Relaxed structures: ZnMoO4

In ZnMoO4, one O atom in 16 (site 3 of 5) was replaced by N, F or Cl. All runs used one cell of 24 atoms, in which the atoms and the lattice relaxed.

ZnMoO4 (C2/m), relaxed in PBEsol:
{"group": "C2/m", "cell": {"a": 10.285, "b": 9.287, "c": 7.019, "beta": 107.1}, "sites": [["Mo", "4h", 0, 0.2492, 0.5], ["Mo", "4i", 0.2307, 0.5, 0.0957], ["O", "4i", 0.1405, 0, 0.0394], ["O", "4i", 0.1981, 0, 0.6432], ["O", "8j", 0.0419, 0.1523, 0.3024], ["O", "8j", 0.1344, 0.3443, 0.0282], ["O", "8j", 0.1416, 0.3555, 0.6096], ["Zn", "4g", 0, 0.1812, 0], ["Zn", "4i", 0.203, 0, 0.3576]]}

ZnMoO4 (C2/m), relaxed in r2SCAN:
{"group": "C2/m", "cell": {"a": 10.301, "b": 9.296, "c": 7.026, "beta": 107.11}, "sites": [["Mo", "4h", 0, 0.2496, 0.5], ["Mo", "4i", 0.2305, 0.5, 0.0959], ["O", "4i", 0.1411, 0, 0.0393], ["O", "4i", 0.1982, 0, 0.6435], ["O", "8j", 0.0414, 0.1526, 0.3027], ["O", "8j", 0.1346, 0.3444, 0.0289], ["O", "8j", 0.1418, 0.3553, 0.6091], ["Zn", "4g", 0, 0.1811, 0], ["Zn", "4i", 0.2025, 0, 0.3574]]}

N substituting for O (site 3 of 5) in ZnMoO4 (C2/m), 1 in 16, spin-polarized, relaxed in HSE06:
24
Lattice="5.1884 -4.8442 0.0391 5.0825 4.7276 -0.105 -2.0964 -0.0818 6.655" pbc="T T T"
Zn 5.233 -2.927 0.112
O 6.319 1.274 0.09
O 1.405 -0.31 0.237
O 6.664 -1.505 0.526
Mo 7.379 0.047 0.67
O 4.671 3.158 1.825
N 5.097 -3.422 2.05
Zn 1.264 -0.117 2.352
O 7.713 0.369 2.394
O 2.755 -1.584 2.635
O 2.924 1.121 2.59
Mo 4.05 2.249 3.238
Mo 4.026 -2.496 3.347
O 5.281 -1.412 3.834
O 5.341 1.354 3.963
Zn 6.862 -0.071 4.214
O 0.612 -0.466 4.256
O 3.077 3.169 4.455
O 3.457 -3.349 4.829
Mo 0.847 -0.196 5.965
O 1.495 1.394 6.199
O 6.753 -0.037 6.283
O 1.931 -1.416 6.525
Zn 2.94 2.794 6.481

N substituting for O (site 3 of 5) in ZnMoO4 (C2/m), 1 in 16, spin-polarized, relaxed in PBEsol:
24
Lattice="5.1183 -4.7728 -0.0065 5.0437 4.6886 -0.16 -2.1397 -0.0946 6.6632" pbc="T T T"
O 6.253 1.282 0.007
Zn 5.182 -2.917 0.09
O 1.351 -0.273 0.223
O 6.604 -1.51 0.489
Mo 7.327 0.056 0.609
O 4.596 3.156 1.73
N 5.012 -3.371 2.011
Zn 1.227 -0.083 2.345
O 7.648 0.409 2.351
O 2.89 1.116 2.542
O 2.636 -1.548 2.586
Mo 4.014 2.272 3.194
Mo 3.925 -2.471 3.304
O 5.195 -1.364 3.784
O 5.314 1.358 3.921
Zn 6.757 -0.062 4.141
O 0.493 -0.533 4.204
O 2.986 3.148 4.423
O 3.38 -3.312 4.823
Mo 0.745 -0.204 5.926
O 1.407 1.401 6.115
O 6.651 -0.046 6.202
Zn 2.837 2.773 6.426
O 1.838 -1.422 6.516

N substituting for O (site 3 of 5) in ZnMoO4 (C2/m), 1 in 16, spin-polarized, relaxed in r2SCAN:
24
Lattice="5.1374 -4.7806 0.0018 5.0593 4.6931 -0.1474 -2.1332 -0.0908 6.6687" pbc="T T T"
O 6.264 1.281 0.013
Zn 5.195 -2.933 0.089
O 1.364 -0.266 0.224
O 6.621 -1.523 0.477
Mo 7.331 0.048 0.611
O 4.632 3.157 1.76
N 5.039 -3.376 2.028
Zn 1.243 -0.102 2.35
O 7.653 0.381 2.349
O 2.909 1.106 2.549
O 2.653 -1.565 2.594
Mo 4.029 2.261 3.206
Mo 3.951 -2.462 3.322
O 5.207 -1.355 3.813
O 5.335 1.369 3.942
O 0.533 -0.494 4.228
Zn 6.79 -0.056 4.162
O 3.014 3.153 4.43
O 3.386 -3.32 4.82
Mo 0.777 -0.191 5.949
O 1.43 1.414 6.149
O 6.681 -0.041 6.232
Zn 2.862 2.794 6.445
O 1.862 -1.419 6.535

F substituting for O (site 3 of 5) in ZnMoO4 (C2/m), 1 in 16, spin-polarized, relaxed in HSE06:
24
Lattice="5.1663 -4.6177 -0.1049 5.1632 4.6141 -0.0227 -2.1494 0.061 6.8475" pbc="T T T"
Zn 5.187 2.98 0.02
O 6.429 -1.38 0.114
O 1.39 0.038 0.233
O 6.527 1.47 0.209
Mo 7.345 0.004 0.592
F 4.967 -3.157 1.801
O 5.01 3.225 2.145
O 7.601 -0.055 2.325
Zn 1.531 -0.217 2.545
O 3 -1.461 2.613
O 2.799 1.393 2.649
Mo 4.049 2.329 3.394
Mo 4.215 -2.457 3.497
O 5.457 -1.404 4.053
O 5.201 1.277 4.114
Zn 6.845 0.022 4.262
O 0.496 0.398 4.335
O 3.058 -3.169 4.716
O 3.301 3.22 4.753
Mo 0.758 0.18 6.095
O 1.603 -1.291 6.343
O 6.775 0.027 6.534
Zn 2.945 -2.805 6.641
O 1.673 1.524 6.657

F substituting for O (site 3 of 5) in ZnMoO4 (C2/m), 1 in 16, spin-polarized, relaxed in PBEsol:
24
Lattice="5.1331 -4.5308 -0.1783 5.0961 4.4917 -0.1436 -2.2561 0.0316 6.9248" pbc="T T T"
Zn 5.115 2.9 -0.128
O 6.45 1.431 0.089
O 6.448 -1.416 0.189
O 1.352 0.022 0.202
Mo 7.351 0.024 0.542
F 4.99 -3.138 1.752
O 4.904 3.105 1.959
O 7.718 0.098 2.311
O 2.874 -1.519 2.508
Zn 1.435 -0.209 2.456
O 2.709 1.333 2.574
Mo 3.941 2.324 3.315
Mo 4.015 -2.566 3.4
O 5.266 -1.482 3.964
O 5.112 1.262 4.048
Zn 6.641 -0.068 4.186
O 0.312 0.236 4.269
O 2.934 -3.094 4.748
O 3.092 3.125 4.716
Mo 0.599 0.112 6.069
O 1.497 -1.333 6.406
O 6.596 0.023 6.427
O 1.471 1.525 6.56
Zn 2.857 -2.787 6.671

F substituting for O (site 3 of 5) in ZnMoO4 (C2/m), 1 in 16, spin-polarized, relaxed in r2SCAN:
24
Lattice="5.1454 -4.5572 -0.1487 5.1446 4.5572 -0.0732 -2.2035 0.0546 6.8646" pbc="T T T"
Zn 5.16 2.951 -0.04
O 6.435 -1.383 0.104
O 6.503 1.479 0.148
O 1.366 0.041 0.223
Mo 7.349 0.024 0.553
F 4.987 -3.132 1.759
O 4.97 3.181 2.058
O 7.647 0.006 2.308
O 2.936 -1.465 2.515
Zn 1.474 -0.196 2.489
O 2.735 1.384 2.603
Mo 4.125 -2.467 3.436
Mo 3.99 2.336 3.351
O 5.395 -1.415 3.998
O 5.15 1.272 4.084
Zn 6.756 0.011 4.209
O 0.428 0.329 4.301
O 2.978 -3.103 4.701
O 3.214 3.196 4.741
Mo 0.691 0.152 6.083
O 1.543 -1.325 6.374
O 6.703 0.043 6.459
Zn 2.904 -2.789 6.63
O 1.6 1.525 6.624

Cl substituting for O (site 3 of 5) in ZnMoO4 (C2/m), 1 in 16, spin-polarized, relaxed in HSE06:
24
Lattice="6.3027 -5.739 -0.0985 5.158 4.4764 -0.0835 -2.3836 0.2438 6.4618" pbc="T T T"
O 4.551 -1.737 0.061
Mo 7.829 -0.645 0.169
O 1.909 -0.783 0.335
O 6.85 0.772 0.319
O 8.183 -1.21 1.766
O 5.074 2.766 1.803
Cl 5.827 -4.008 1.995
Zn 1.88 -0.725 2.397
O 2.803 1.071 2.38
O 3.586 -1.727 2.925
Mo 4.069 2.01 3.107
Mo 4.925 -2.508 3.743
Zn 8.323 -1.096 3.785
O 6.592 -1.971 3.924
O 5.018 0.905 3.959
O 0.919 -0.687 4.159
O 3.25 3.088 4.345
O 4.107 -4.023 4.591
O 4.652 -1.728 5.657
Mo 1.062 -0.339 5.87
O 6.962 -0.02 5.891
O 1.689 1.266 6.059
Zn 3.27 -3.175 6.221
Zn 3.212 2.522 6.359

Cl substituting for O (site 3 of 5) in ZnMoO4 (C2/m), 1 in 16, spin-polarized, relaxed in PBEsol:
24
Lattice="6.0309 -5.5013 0.0235 5.1478 4.5247 0.0461 -2.1775 0.2014 6.4621" pbc="T T T"
O 4.335 -1.815 0.03
Zn 5.537 2.324 0.118
O 1.743 -0.627 0.394
Mo 7.895 -0.519 0.502
O 6.896 0.924 0.484
Cl 5.828 -3.999 1.979
O 5.033 2.869 1.991
O 8.305 -0.866 2.178
Zn 1.674 -0.526 2.422
O 2.725 1.206 2.544
O 3.336 -1.547 2.879
Mo 3.997 2.128 3.308
Mo 4.78 -2.423 3.361
O 6.22 -1.551 3.791
O 4.954 1.001 4.147
Zn 8.031 -0.804 4.195
O 0.845 -0.524 4.22
O 4.114 -3.757 4.501
O 3.199 3.164 4.625
Mo 1.126 -0.31 5.945
O 7.252 -0.108 6.014
Zn 3.429 -3.078 6.207
O 1.886 1.232 6.25
O 4.874 -1.698 6.295

Cl substituting for O (site 3 of 5) in ZnMoO4 (C2/m), 1 in 16, spin-polarized, relaxed in r2SCAN:
24
Lattice="5.9594 -5.4248 -0.094 5.1651 4.5479 -0.1011 -2.3228 0.149 6.4853" pbc="T T T"
Zn 5.493 2.462 -0.085
O 4.301 -1.635 0.05
Mo 7.723 -0.456 0.153
O 1.69 -0.535 0.34
O 6.849 1.047 0.265
O 8.014 -1.006 1.784
O 5.04 2.882 1.829
Cl 5.568 -3.817 1.959
Zn 1.647 -0.524 2.395
O 2.759 1.163 2.39
O 3.314 -1.555 2.905
Mo 4.05 2.07 3.134
Mo 4.687 -2.301 3.719
O 6.367 -1.767 3.834
Zn 8.006 -0.775 3.836
O 5.03 0.925 3.94
O 0.765 -0.535 4.19
O 3.243 3.094 4.427
O 3.914 -3.839 4.575
O 4.491 -1.583 5.683
Mo 0.932 -0.233 5.916
O 6.974 -0.078 5.876
O 1.654 1.344 6.141
Zn 3.108 -3.085 6.225
